Relaxed structures from a DFT study of the gas-phase protolysis Al(CH3)2Cl + (CH3)2NNH2 → Al(CH3N(CH3)NH)(CH3)2 + HCl

They can include metastable forms and fragments. Learned potentials proposed many of the starting structures.

A free molecule (1 Al, 4 C, 13 H and 2 N atoms, singlet), relaxed in ωB97X-D3(BJ):
20
pbc="F F F"
Al -1.028 -0.108 -0.227
C -1.682 1.125 -1.597
H -1.291 2.149 -1.481
H -1.426 0.78 -2.614
H -2.784 1.198 -1.562
C -1.396 -2.028 -0.399
H -0.876 -2.458 -1.273
H -1.118 -2.63 0.481
H -2.475 -2.193 -0.573
C 1.576 1.501 0.207
H 0.913 2.277 -0.192
H 2.052 1.879 1.129
H 2.349 1.261 -0.539
N 0.783 0.305 0.495
C 1.6 -0.78 1.034
H 2.049 -0.481 2.001
H 0.976 -1.67 1.187
H 2.406 -1.026 0.328
N -0.383 0.634 1.331
H -0.243 0.266 2.264

The reactants' complex (1 Al, 4 C, 1 Cl, 14 H and 2 N atoms, singlet), relaxed in ωB97X-D3(BJ):
22
pbc="F F F"
Al 0.601 0.742 -0.76
C 2.452 0.577 -0.154
H 2.571 0.875 0.901
H 3.106 1.237 -0.75
H 2.85 -0.447 -0.264
C -0.011 -0.174 -2.384
H -1.041 0.093 -2.675
H 0.047 -1.275 -2.318
H 0.638 0.116 -3.229
Cl -0.189 2.765 -0.584
C -0.03 -1.441 1.015
H 1.016 -1.364 1.331
H -0.102 -2.039 0.097
H -0.622 -1.922 1.812
N -0.539 -0.083 0.747
C -1.958 -0.125 0.339
H -2.572 -0.544 1.155
H -2.288 0.895 0.105
H -2.063 -0.75 -0.557
N -0.344 0.702 1.929
H -1.087 0.484 2.59
H -0.435 1.678 1.654
